Relaxed structures from a DFT study of interstitial Fe inside the layer in free-standing monolayer 2H-WSe2

They can include metastable forms and reference structures, such as a clean host or a free molecule. Learned potentials proposed many of the starting structures, and made any amorphous part.

A slab (FeSe72W36, net moment 2 μB), relaxed in r2SCAN+rVV10:
109
Lattice="19.7951 0 0 -9.8975 17.143 0 0 0 19" pbc="T T F"
Se 3.297 1.902 7.345
Se 6.592 1.907 7.32
Se 9.898 1.906 7.308
Se 13.204 1.907 7.319
Se 16.5 1.903 7.344
Se -1.648 4.749 7.333
Se 1.648 4.748 7.333
Se 4.948 4.755 7.32
Se 8.248 4.761 7.308
Se 11.548 4.762 7.308
Se 14.848 4.755 7.319
Se -3.299 7.617 7.308
Se 0 7.61 7.314
Se 3.299 7.616 7.308
Se 6.6 7.618 7.308
Se 9.897 7.619 7.308
Se 13.195 7.619 7.308
Se -4.951 10.478 7.308
Se -1.65 10.476 7.306
Se 1.651 10.475 7.305
Se 4.951 10.477 7.309
Se 8.253 10.48 7.319
Se 11.542 10.481 7.32
Se -6.608 13.341 7.334
Se -3.306 13.338 7.314
Se 0.001 13.334 7.306
Se 3.307 13.338 7.314
Se 6.609 13.341 7.333
Se 9.898 13.337 7.345
Se -4.96 16.196 7.334
Se -1.651 16.192 7.309
Se 1.653 16.192 7.308
Se 4.962 16.196 7.334
Se 0 1.875 7.413
Se -8.272 16.204 7.413
Se 8.273 16.205 7.412
W 3.32 0.02 9.022
W 6.607 0 8.983
W 9.898 0 8.972
W 13.189 0.001 8.982
W 16.476 0.021 9.021
W 1.678 2.864 9.021
W 4.952 2.858 8.999
W 8.251 2.859 8.976
W 11.546 2.859 8.976
W 14.844 2.859 8.998
W 18.118 2.865 9.021
W -3.304 5.721 8.982
W 0 5.715 8.993
W 3.304 5.721 8.982
W 6.601 5.715 8.976
W 9.898 5.714 8.973
W 13.194 5.715 8.976
W -4.949 8.572 8.972
W -1.65 8.572 8.973
W 1.65 8.572 8.973
W 4.949 8.571 8.972
W 8.248 8.569 8.976
W 11.546 8.569 8.976
W -6.595 11.421 8.982
W -3.298 11.427 8.973
W 0 11.428 8.969
W 3.298 11.427 8.973
W 6.595 11.421 8.982
W 9.897 11.425 8.999
W -4.947 14.285 8.993
W -1.647 14.286 8.973
W 1.649 14.286 8.973
W 4.948 14.285 8.993
W 8.255 14.258 9.021
W 11.541 14.258 9.021
W 0 -0.001 9.1
Se 9.898 1.904 10.639
Se 13.184 1.906 10.649
Se 4.957 4.773 10.65
Se 8.251 4.763 10.64
Se 11.544 4.764 10.64
Se 14.838 4.773 10.649
Se -3.301 7.628 10.641
Se 0 7.629 10.643
Se 3.301 7.628 10.641
Se 6.598 7.619 10.639
Se 9.897 7.615 10.64
Se 13.197 7.619 10.639
Se -4.941 10.47 10.641
Se -1.647 10.477 10.636
Se 1.648 10.477 10.636
Se 4.942 10.47 10.641
Se 8.242 10.463 10.65
Se 11.553 10.464 10.65
Se -3.289 13.328 10.644
Se 0.001 13.331 10.636
Se 3.29 13.328 10.643
Se -1.639 16.188 10.642
Se 1.641 16.188 10.641
Se 3.32 1.916 10.69
Se 6.613 1.906 10.65
Se 16.476 1.917 10.689
Se -1.665 4.793 10.661
Se 1.665 4.792 10.661
Se -6.579 13.304 10.662
Se 6.58 13.304 10.662
Se 9.898 13.31 10.69
Se -4.913 16.188 10.662
Se 4.915 16.189 10.661
Se 0 2.067 10.789
Se -8.108 16.109 10.79
Se 8.108 16.109 10.79
Fe -0.001 0 11.695

A slab (FeSe72W36, net moment 2 μB), relaxed in HSE06:
109
Lattice="19.7233 0 0 -9.8616 17.0809 0 0 0 19" pbc="T T F"
Se 3.284 1.895 7.326
Se 6.569 1.9 7.301
Se 9.862 1.899 7.289
Se 13.156 1.9 7.301
Se 16.44 1.896 7.326
Se -1.642 4.731 7.315
Se 1.642 4.73 7.315
Se 4.93 4.737 7.301
Se 8.218 4.744 7.289
Se 11.506 4.744 7.289
Se 14.794 4.738 7.3
Se -3.287 7.589 7.289
Se 0 7.582 7.296
Se 3.287 7.588 7.289
Se 6.575 7.59 7.289
Se 9.861 7.592 7.289
Se 13.147 7.591 7.289
Se -4.933 10.44 7.289
Se -1.644 10.438 7.287
Se 1.644 10.437 7.287
Se 4.932 10.439 7.289
Se 8.223 10.442 7.3
Se 11.5 10.443 7.3
Se -6.585 13.293 7.315
Se -3.295 13.29 7.296
Se 0 13.286 7.287
Se 3.295 13.29 7.296
Se 6.585 13.293 7.315
Se 9.862 13.289 7.325
Se -4.943 16.137 7.316
Se -1.645 16.133 7.29
Se 1.647 16.133 7.29
Se 4.945 16.137 7.316
Se 0.001 1.862 7.401
Se -8.248 16.149 7.4
Se 8.249 16.149 7.4
W 9.862 -0.001 8.95
W 9.862 5.693 8.95
W -4.931 8.541 8.949
W 4.931 8.54 8.949
W 0 11.387 8.948
W 3.308 0.022 9
W 6.584 0 8.96
W 13.141 0 8.96
W 16.417 0.022 9
W 4.934 2.848 8.976
W 8.221 2.848 8.953
W 11.504 2.849 8.953
W 14.791 2.849 8.976
W 1.674 2.852 8.999
W 18.051 2.854 8.999
W -3.292 5.701 8.959
W 0 5.694 8.971
W 3.292 5.7 8.96
W 6.577 5.694 8.953
W 13.146 5.695 8.953
W -1.644 8.542 8.951
W 1.644 8.541 8.951
W 8.218 8.537 8.953
W 11.504 8.538 8.953
W -6.571 11.379 8.959
W -3.287 11.386 8.951
W 3.286 11.386 8.951
W 6.57 11.379 8.959
W 9.861 11.383 8.975
W -4.93 14.234 8.971
W -1.642 14.234 8.951
W 1.643 14.234 8.951
W 4.93 14.234 8.971
W 8.227 14.205 8.999
W 11.497 14.205 8.999
W 0 -0.002 9.099
Se 6.59 1.899 10.624
Se 9.863 1.897 10.613
Se 13.136 1.899 10.623
Se 8.221 4.746 10.614
Se 11.502 4.747 10.614
Se -1.66 4.775 10.635
Se 1.66 4.775 10.635
Se 4.939 4.756 10.623
Se 14.784 4.757 10.623
Se -3.29 7.601 10.615
Se 0 7.602 10.617
Se 3.289 7.601 10.615
Se 6.574 7.591 10.613
Se 9.861 7.588 10.613
Se 13.149 7.592 10.612
Se -4.924 10.432 10.615
Se -1.642 10.439 10.611
Se 1.641 10.439 10.611
Se 4.923 10.431 10.615
Se 8.212 10.425 10.623
Se 11.511 10.425 10.623
Se -6.556 13.255 10.636
Se -3.277 13.28 10.618
Se 0.001 13.283 10.611
Se 3.278 13.28 10.618
Se 6.556 13.255 10.635
Se -4.896 16.131 10.636
Se -1.633 16.129 10.616
Se 1.635 16.129 10.616
Se 4.897 16.131 10.635
Se 3.309 1.909 10.666
Se 16.416 1.911 10.665
Se 9.862 13.26 10.665
Se 0 2.062 10.762
Se -8.076 16.049 10.762
Se 8.076 16.048 10.762
Fe 0 -0.001 11.713

A slab (FeSe72W36, charge +1, net moment 1 μB), relaxed in HSE06:
109
Lattice="19.7233 0 0 -9.8616 17.0809 0 0 0 19" pbc="T T F"
Se -1.643 4.935 7.732
Se -8.053 16.037 7.732
Se 4.766 16.037 7.732
Se 3.313 1.891 7.839
Se 6.587 1.9 7.836
Se 9.85 1.9 7.836
Se 13.124 1.891 7.839
Se 4.937 4.748 7.844
Se 8.218 4.748 7.838
Se 11.5 4.748 7.844
Se 1.651 4.77 7.839
Se 14.786 4.77 7.839
Se -3.303 7.643 7.839
Se 0.016 7.643 7.839
Se 3.296 7.6 7.836
Se 6.578 7.59 7.838
Se 9.859 7.59 7.838
Se 13.141 7.6 7.836
Se -4.923 10.442 7.832
Se 1.637 10.442 7.832
Se 4.927 10.427 7.836
Se 8.218 10.432 7.844
Se 11.509 10.427 7.836
Se -1.643 10.452 7.835
Se -6.538 13.245 7.84
Se 3.251 13.245 7.839
Se -3.275 13.278 7.835
Se -0.012 13.278 7.835
Se 6.556 13.266 7.839
Se 9.88 13.266 7.839
Se -4.878 16.12 7.839
Se -1.643 16.124 7.832
Se 1.591 16.12 7.839
Se 0.019 1.909 7.892
Se 16.417 1.909 7.892
Se 8.218 16.11 7.892
W 6.602 0.002 9.503
W 9.834 0.002 9.503
Fe 18.08 0.949 9.482
W 4.946 2.841 9.502
W 11.49 2.841 9.502
W 1.697 2.878 9.499
W 8.218 2.853 9.503
W 14.739 2.878 9.499
W -1.643 3.245 9.498
W -3.279 5.748 9.501
W -0.007 5.748 9.501
W 3.29 5.71 9.502
W 6.58 5.696 9.503
W 9.857 5.696 9.502
W 13.147 5.71 9.502
W 4.937 8.537 9.503
W 8.218 8.535 9.503
W 11.5 8.537 9.503
W -1.643 8.57 9.503
W 1.66 8.563 9.503
W 14.777 8.563 9.503
W -3.284 11.389 9.504
W -0.003 11.389 9.504
W 3.276 11.362 9.503
W 6.562 11.377 9.502
W 9.875 11.377 9.502
W 13.161 11.362 9.503
W -8.166 14.213 9.501
W -4.905 14.219 9.503
W -1.643 14.23 9.504
W 1.618 14.219 9.503
W 4.88 14.213 9.501
W 8.218 14.172 9.499
W -9.516 16.882 9.498
W 6.23 16.882 9.497
W -6.531 17.047 9.501
W 3.244 17.047 9.501
Se 0.016 1.907 11.098
Se 16.421 1.907 11.098
Se 8.218 16.114 11.098
Se 3.311 1.892 11.162
Se 6.586 1.901 11.169
Se 9.851 1.901 11.169
Se 13.126 1.892 11.162
Se 4.936 4.747 11.16
Se 8.218 4.749 11.168
Se 11.501 4.747 11.16
Se 1.65 4.768 11.162
Se 14.786 4.767 11.162
Se -3.303 7.641 11.166
Se 0.016 7.641 11.166
Se 3.296 7.599 11.169
Se 6.578 7.589 11.168
Se 9.859 7.589 11.168
Se 13.141 7.599 11.169
Se -4.924 10.442 11.175
Se 1.638 10.442 11.175
Se 4.928 10.427 11.169
Se 8.218 10.433 11.16
Se 11.508 10.427 11.169
Se -1.643 10.451 11.172
Se -6.539 13.247 11.166
Se 3.253 13.247 11.166
Se -3.276 13.279 11.172
Se -0.011 13.279 11.172
Se 6.558 13.268 11.162
Se 9.878 13.268 11.162
Se -4.88 16.121 11.166
Se -1.643 16.124 11.175
Se 1.593 16.121 11.165
Se -1.643 4.93 11.268
Se -8.057 16.039 11.268
Se 4.771 16.039 11.268

A slab (FeSe72W36, net moment 2 μB), relaxed in HSE06:
109
Lattice="19.7233 0 0 -9.8616 17.0809 0 0 0 19" pbc="T T F"
Se 6.591 1.913 7.533
Se 9.89 1.91 7.542
Se 4.931 4.764 7.54
Se 8.239 4.766 7.543
Se -1.617 16.132 7.535
Se 3.281 1.925 7.588
Se 13.179 1.899 7.594
Se -1.649 4.721 7.632
Se 1.626 4.73 7.599
Se 14.802 4.744 7.607
Se 11.526 4.76 7.573
Se -3.297 7.588 7.602
Se -0.015 7.578 7.583
Se 3.275 7.591 7.561
Se 6.576 7.607 7.56
Se 9.882 7.623 7.601
Se 13.144 7.614 7.615
Se -4.959 10.443 7.635
Se -1.655 10.428 7.576
Se 1.637 10.432 7.566
Se 4.932 10.442 7.6
Se -6.52 13.253 7.581
Se -3.269 13.275 7.573
Se 0.009 13.276 7.553
Se 3.294 13.285 7.596
Se -4.917 16.131 7.576
Se 1.67 16.134 7.562
Se -0.011 1.87 7.682
Se 16.462 1.871 7.671
Se 8.233 10.476 7.691
Se 11.463 10.491 7.708
Se 6.571 13.277 7.681
Se 4.968 16.13 7.651
Se -8.24 16.19 7.748
Se 9.875 13.323 7.943
Se 8.255 16.069 7.88
W 6.617 0.014 9.198
W 9.876 0.009 9.204
W 4.96 2.879 9.208
W 8.236 2.858 9.195
W 11.514 2.855 9.227
W 3.293 5.698 9.224
W 6.579 5.696 9.205
W 9.87 5.697 9.23
W -1.645 8.54 9.25
W 1.633 8.536 9.231
W 4.915 8.523 9.233
W -0.005 11.383 9.226
W 3.262 11.373 9.247
W -1.621 14.24 9.214
W 1.628 14.236 9.228
W 13.14 0 9.26
W 3.374 0.067 9.264
W -1.633 2.858 9.336
W 1.648 2.863 9.295
W 14.793 2.858 9.283
W -3.29 5.701 9.275
W -0.001 5.701 9.265
W 13.151 5.7 9.258
W -4.926 8.535 9.278
W 8.198 8.509 9.261
W 11.514 8.545 9.301
W -6.564 11.408 9.332
W -3.272 11.389 9.253
W 6.516 11.367 9.33
W -4.883 14.224 9.255
W 4.892 14.218 9.308
W -7.964 14.278 9.348
W 16.396 0.015 9.369
W 0.01 0.121 9.5
W 9.826 11.329 9.453
W 8.043 14.123 9.535
Fe 10.029 14.962 10.794
Se 6.609 1.914 10.858
Se 9.861 1.904 10.868
Se 13.125 1.906 10.915
Se 3.368 1.974 10.915
Se 8.219 4.74 10.869
Se 11.498 4.741 10.9
Se 1.669 4.784 10.92
Se 4.952 4.76 10.875
Se 14.782 4.761 10.934
Se -3.275 7.6 10.932
Se 0.003 7.604 10.912
Se 3.275 7.582 10.891
Se 6.546 7.551 10.896
Se 9.852 7.562 10.923
Se 13.16 7.577 10.942
Se -4.891 10.43 10.942
Se -1.631 10.44 10.906
Se 1.618 10.427 10.898
Se 4.856 10.381 10.932
Se -3.23 13.294 10.904
Se -0.006 13.284 10.886
Se 3.211 13.265 10.919
Se -1.615 16.146 10.867
Se 1.616 16.134 10.892
Se -4.827 16.153 10.89
Se 16.403 1.948 10.99
Se -1.645 4.79 10.952
Se 8.112 10.307 10.988
Se 11.545 10.397 11.016
Se -6.441 13.274 11.022
Se 4.85 16.128 10.974
Se 0.022 2.035 11.066
Se 6.361 13.191 11.079
Se -7.926 16.335 11.13
Se 8.056 16.21 11.168
Se 9.439 12.875 11.467

A slab (FeSe72W36, net moment 2 μB), relaxed in HSE06:
109
Lattice="19.7233 0 0 -9.8616 17.0809 0 0 0 19" pbc="T T F"
Se 0.17 1.995 7.719
Se 16.267 1.996 7.719
Se 8.219 15.936 7.719
Se -1.643 4.969 7.773
Se -8.023 16.02 7.773
Se 4.737 16.02 7.773
Se 3.359 1.893 7.895
Se 6.599 1.898 7.941
Se 9.838 1.898 7.941
Se 13.078 1.893 7.895
Se 1.676 4.808 7.895
Se 4.949 4.755 7.943
Se 11.488 4.755 7.943
Se 14.761 4.809 7.895
Se 3.3 7.612 7.941
Se 13.137 7.612 7.941
Se -3.304 7.66 7.926
Se 0.018 7.66 7.926
Se -4.921 10.444 7.943
Se 1.635 10.444 7.943
Se 4.92 10.417 7.941
Se 8.218 10.417 7.943
Se 11.517 10.417 7.941
Se -1.643 10.458 7.944
Se -6.523 13.235 7.926
Se 3.237 13.236 7.926
Se 6.535 13.226 7.895
Se 9.901 13.226 7.895
Se -3.269 13.275 7.944
Se -0.017 13.275 7.944
Se -4.862 16.112 7.926
Se -1.643 16.121 7.943
Se 1.576 16.112 7.926
Se 8.218 4.749 7.955
Se 6.579 7.589 7.955
Se 9.858 7.589 7.955
Fe 18.08 0.949 8.679
W -1.643 3.157 9.429
W -9.592 16.925 9.428
W 6.306 16.926 9.429
W 1.703 2.881 9.512
W 14.734 2.881 9.513
W 8.218 14.166 9.512
W 6.597 0.001 9.607
W 9.84 0.001 9.607
W 4.95 2.842 9.591
W 11.487 2.842 9.591
W 8.218 2.85 9.615
W -3.278 5.742 9.551
W -0.009 5.742 9.551
W 3.293 5.712 9.591
W 6.579 5.696 9.616
W 9.858 5.696 9.616
W 13.144 5.712 9.591
W 4.934 8.538 9.615
W 8.218 8.536 9.616
W 11.502 8.538 9.615
W -4.942 8.559 9.607
W -1.643 8.567 9.598
W 1.656 8.559 9.607
W -6.564 11.367 9.607
W -3.283 11.389 9.615
W -0.003 11.389 9.615
W 3.277 11.367 9.607
W 6.561 11.373 9.591
W 9.876 11.373 9.591
W -8.171 14.218 9.551
W -4.908 14.221 9.598
W -1.643 14.23 9.615
W 1.621 14.221 9.598
W 4.885 14.218 9.551
W -6.537 17.049 9.551
W 3.25 17.049 9.551
Se -0.032 1.879 11
Se 16.468 1.879 11.001
Se 8.218 16.169 11
Se 3.272 1.891 11.213
Se 13.164 1.891 11.213
Se 1.63 4.735 11.213
Se 14.806 4.735 11.213
Se -3.292 7.604 11.249
Se 0.006 7.604 11.249
Se -6.566 13.274 11.249
Se 3.28 13.274 11.249
Se 6.576 13.302 11.213
Se 9.861 13.302 11.213
Se -4.917 16.13 11.249
Se 1.631 16.13 11.249
Se 6.574 1.898 11.273
Se 9.863 1.898 11.273
Se 4.922 4.739 11.26
Se 8.218 4.746 11.281
Se 11.515 4.739 11.26
Se -1.643 4.825 11.26
Se 3.288 7.59 11.273
Se 6.576 7.591 11.281
Se 9.861 7.591 11.281
Se 13.149 7.59 11.273
Se -4.927 10.44 11.28
Se -1.643 10.441 11.278
Se 1.641 10.44 11.28
Se 4.932 10.439 11.273
Se 8.218 10.449 11.26
Se 11.505 10.439 11.273
Se -3.284 13.284 11.278
Se -0.002 13.284 11.278
Se -8.148 16.091 11.26
Se -1.643 16.128 11.28
Se 4.861 16.092 11.26

A slab (FeSe72W36, net moment 2 μB), relaxed in HSE06:
109
Lattice="19.7233 0 0 -9.8616 17.0809 0 0 0 19" pbc="T T F"
Se 0.169 1.995 7.719
Se 16.268 1.996 7.72
Se 8.219 15.937 7.72
Se -1.643 4.968 7.773
Se -8.024 16.019 7.773
Se 4.738 16.02 7.773
Se 3.358 1.893 7.894
Se 6.599 1.898 7.94
Se 9.838 1.898 7.941
Se 13.078 1.893 7.895
Se 1.675 4.808 7.894
Se 4.949 4.755 7.942
Se 11.488 4.755 7.943
Se 14.761 4.808 7.895
Se 3.3 7.611 7.94
Se 13.137 7.612 7.941
Se -3.304 7.66 7.925
Se 0.018 7.66 7.925
Se -4.921 10.443 7.942
Se 1.635 10.443 7.942
Se 4.92 10.417 7.94
Se 8.218 10.417 7.942
Se 11.517 10.417 7.941
Se -1.643 10.458 7.943
Se -6.523 13.235 7.925
Se 3.237 13.235 7.925
Se 6.536 13.226 7.894
Se 9.901 13.225 7.894
Se -3.269 13.275 7.943
Se -0.017 13.275 7.943
Se -4.862 16.112 7.925
Se -1.643 16.121 7.942
Se 1.576 16.112 7.925
Se 8.218 4.749 7.954
Se 6.579 7.589 7.954
Se 9.858 7.589 7.954
Fe 18.08 0.949 8.682
W -1.644 3.158 9.429
W -9.592 16.925 9.429
W 6.306 16.925 9.429
W 1.703 2.881 9.512
W 14.734 2.881 9.513
W 8.218 14.165 9.513
W 6.597 0 9.606
W 9.84 0 9.606
W 4.95 2.841 9.591
W 11.487 2.842 9.591
W 8.218 2.85 9.615
W -3.278 5.742 9.551
W -0.009 5.742 9.551
W 3.293 5.712 9.591
W 6.579 5.695 9.616
W 9.858 5.695 9.616
W 13.144 5.712 9.591
W 4.934 8.538 9.615
W 8.218 8.536 9.616
W 11.502 8.538 9.615
W -4.942 8.559 9.606
W -1.643 8.566 9.598
W 1.656 8.559 9.606
W -6.564 11.367 9.606
W -3.283 11.389 9.614
W -0.003 11.389 9.614
W 3.277 11.367 9.606
W 6.561 11.373 9.591
W 9.876 11.373 9.591
W -8.171 14.217 9.55
W -4.908 14.22 9.597
W -1.643 14.23 9.614
W 1.621 14.221 9.597
W 4.885 14.218 9.551
W -6.537 17.048 9.55
W 3.25 17.049 9.551
Se -0.032 1.879 11
Se 16.468 1.879 11.001
Se 8.218 16.168 11.001
Se 3.273 1.89 11.212
Se 13.164 1.891 11.213
Se 1.63 4.735 11.212
Se 14.806 4.735 11.213
Se -3.292 7.604 11.249
Se 0.006 7.604 11.249
Se -6.566 13.274 11.249
Se 3.279 13.274 11.249
Se 6.576 13.301 11.213
Se 9.861 13.301 11.212
Se -4.917 16.13 11.249
Se 1.63 16.13 11.249
Se 6.574 1.898 11.272
Se 9.863 1.898 11.272
Se 4.922 4.739 11.259
Se 8.218 4.745 11.281
Se 11.514 4.739 11.259
Se -1.643 4.826 11.26
Se 3.288 7.59 11.272
Se 6.576 7.591 11.281
Se 9.861 7.591 11.281
Se 13.149 7.59 11.272
Se -4.927 10.44 11.279
Se -1.643 10.441 11.278
Se 1.641 10.44 11.279
Se 4.932 10.438 11.272
Se 8.218 10.448 11.259
Se 11.505 10.439 11.272
Se -3.284 13.283 11.278
Se -0.002 13.283 11.278
Se -8.147 16.091 11.26
Se -1.643 16.128 11.279
Se 4.861 16.091 11.26

A slab (FeSe72W36, charge -1, net moment 1 μB), relaxed in HSE06:
109
Lattice="19.7233 0 0 -9.8616 17.0809 0 0 0 19" pbc="T T F"
Se -6.422 13.197 7.563
Se 6.576 1.896 7.708
Se 9.877 1.894 7.709
Se 13.174 1.884 7.748
Se -1.649 4.74 7.748
Se 1.635 4.749 7.731
Se 8.225 4.741 7.695
Se 11.516 4.734 7.71
Se 14.801 4.726 7.732
Se 4.925 4.752 7.693
Se -3.283 7.581 7.709
Se -0.005 7.591 7.708
Se 3.277 7.597 7.7
Se 6.565 7.592 7.693
Se 9.865 7.591 7.708
Se 13.15 7.583 7.711
Se -4.915 10.407 7.704
Se -1.636 10.434 7.698
Se 1.642 10.443 7.708
Se 4.923 10.444 7.731
Se 11.471 10.448 7.749
Se -3.252 13.287 7.703
Se 0.011 13.287 7.709
Se 3.289 13.292 7.748
Se -1.635 16.135 7.711
Se 1.664 16.134 7.732
Se -4.955 16.156 7.749
Se -0.008 1.921 7.791
Se 3.272 1.906 7.773
Se 16.459 1.864 7.803
Se 8.203 10.447 7.774
Se 6.55 13.281 7.791
Se 4.971 16.129 7.803
Se 9.795 13.272 7.893
Se -8.24 16.196 7.892
Se 8.283 16.094 7.998
W -8.015 14.118 9.27
W 6.589 0.001 9.377
W 9.867 0.002 9.376
W 8.226 2.847 9.361
W 11.51 2.844 9.381
W 1.632 2.901 9.44
W 4.952 2.88 9.373
W 14.797 2.852 9.42
W -3.294 5.708 9.39
W -0.001 5.718 9.39
W 3.291 5.711 9.368
W 6.575 5.694 9.351
W 9.866 5.687 9.361
W 13.15 5.688 9.377
W -4.922 8.524 9.371
W -1.644 8.544 9.368
W 1.635 8.545 9.367
W 4.917 8.528 9.368
W 8.2 8.505 9.373
W 11.511 8.528 9.378
W -6.544 11.371 9.361
W -3.272 11.379 9.358
W -0.003 11.386 9.368
W 3.265 11.376 9.39
W 6.522 11.37 9.44
W -4.901 14.216 9.361
W -1.625 14.234 9.371
W 1.628 14.233 9.39
W 3.285 17.075 9.42
W 16.423 0.008 9.507
W 3.325 0.054 9.475
W -1.641 2.885 9.452
W 9.834 11.328 9.476
W 4.899 14.212 9.452
W 0.026 0.201 9.62
W 8.056 14.111 9.62
Fe 10.267 14.948 10.626
Se 6.592 1.907 11.03
Se 9.859 1.902 11.033
Se 8.218 4.745 11.016
Se 11.501 4.745 11.033
Se 4.946 4.772 11.027
Se -3.284 7.607 11.042
Se -0.004 7.616 11.039
Se 3.277 7.597 11.03
Se 6.558 7.565 11.027
Se 9.862 7.572 11.03
Se 13.155 7.583 11.036
Se -4.911 10.424 11.024
Se -1.644 10.439 11.029
Se 1.621 10.429 11.039
Se -6.511 13.249 11.039
Se -3.265 13.275 11.024
Se -0.011 13.275 11.042
Se -1.633 16.131 11.036
Se 13.135 1.906 11.065
Se 16.42 1.942 11.121
Se 3.345 2.002 11.074
Se -1.654 4.81 11.071
Se 1.659 4.815 11.062
Se 14.784 4.765 11.057
Se 8.157 10.336 11.075
Se 4.878 10.389 11.062
Se 11.548 10.405 11.054
Se 3.225 13.262 11.07
Se -4.88 16.111 11.053
Se 1.622 16.129 11.057
Se 4.885 16.124 11.12
Se -0.008 2.098 11.201
Se 6.397 13.191 11.201
Se 8.163 16.164 11.227
Se 9.534 12.954 11.437
Se -8.094 16.581 11.436

A slab (FeSe72W36, charge -1, net moment 3 μB), relaxed in HSE06:
109
Lattice="19.7233 0 0 -9.8616 17.0809 0 0 0 19" pbc="T T F"
Se -1.643 4.982 7.727
Se -8.021 16.02 7.742
Se 4.734 16.019 7.743
Se 0.116 1.96 7.752
Se 16.32 1.958 7.753
Se 8.216 15.993 7.775
Se 3.338 1.889 7.869
Se 6.593 1.899 7.902
Se 9.844 1.899 7.902
Se 13.098 1.889 7.869
Se 8.218 4.749 7.911
Se 1.655 4.797 7.869
Se 4.938 4.752 7.905
Se 11.499 4.752 7.905
Se 14.782 4.797 7.869
Se 3.294 7.608 7.901
Se 6.577 7.591 7.913
Se 9.86 7.591 7.913
Se 13.144 7.609 7.901
Se -3.3 7.665 7.89
Se 0.014 7.665 7.89
Se -4.918 10.446 7.902
Se 1.632 10.446 7.902
Se 4.919 10.422 7.904
Se 8.219 10.429 7.904
Se 11.518 10.422 7.904
Se -1.643 10.464 7.902
Se -6.522 13.237 7.897
Se 3.235 13.237 7.897
Se 6.534 13.243 7.876
Se 9.903 13.244 7.876
Se -3.269 13.278 7.905
Se -0.018 13.278 7.905
Se -4.866 16.113 7.896
Se -1.643 16.122 7.903
Se 1.579 16.113 7.897
Fe 18.08 0.953 8.893
W -1.645 3.23 9.443
W 1.692 2.873 9.493
W 14.745 2.872 9.493
W -3.256 5.757 9.522
W -0.029 5.756 9.522
W -8.147 14.229 9.535
W 4.861 14.227 9.535
W 8.218 14.173 9.504
W -9.559 16.864 9.452
W 6.272 16.867 9.451
W -6.537 17.043 9.529
W 3.25 17.042 9.529
W 6.601 0.002 9.568
W 9.835 0.002 9.568
W 4.944 2.841 9.554
W 11.492 2.841 9.554
W 8.218 2.852 9.572
W 3.283 5.712 9.553
W 6.577 5.694 9.572
W 9.86 5.694 9.572
W 13.154 5.712 9.553
W 4.93 8.537 9.572
W 8.218 8.541 9.572
W 11.507 8.538 9.572
W -4.94 8.565 9.567
W -1.643 8.58 9.56
W 1.654 8.565 9.567
W -6.557 11.363 9.57
W -3.281 11.392 9.575
W -0.005 11.392 9.575
W 3.27 11.363 9.57
W 6.56 11.371 9.556
W 9.877 11.372 9.556
W -4.901 14.216 9.565
W -1.643 14.232 9.576
W 1.614 14.216 9.565
Se -0.04 1.865 10.982
Se 16.475 1.866 10.984
Se 8.217 16.136 11.029
Se 3.273 1.892 11.185
Se 6.574 1.902 11.231
Se 9.863 1.902 11.231
Se 13.163 1.892 11.185
Se 1.622 4.741 11.182
Se 4.919 4.741 11.217
Se 8.219 4.747 11.235
Se 11.519 4.742 11.217
Se 14.815 4.742 11.182
Se -3.292 7.621 11.213
Se 0.005 7.621 11.213
Se 3.285 7.591 11.231
Se 6.575 7.591 11.234
Se 9.862 7.591 11.234
Se 13.152 7.591 11.23
Se -4.922 10.44 11.242
Se -1.643 10.449 11.241
Se 1.636 10.44 11.242
Se 4.93 10.434 11.231
Se 8.219 10.449 11.221
Se 11.507 10.435 11.231
Se -6.55 13.262 11.22
Se -3.279 13.283 11.242
Se -0.008 13.283 11.242
Se 3.264 13.262 11.22
Se 6.564 13.291 11.188
Se 9.874 13.292 11.188
Se -4.904 16.128 11.215
Se -1.643 16.129 11.241
Se 1.617 16.128 11.215
Se -1.643 4.872 11.268
Se -8.103 16.072 11.273
Se 4.817 16.072 11.273
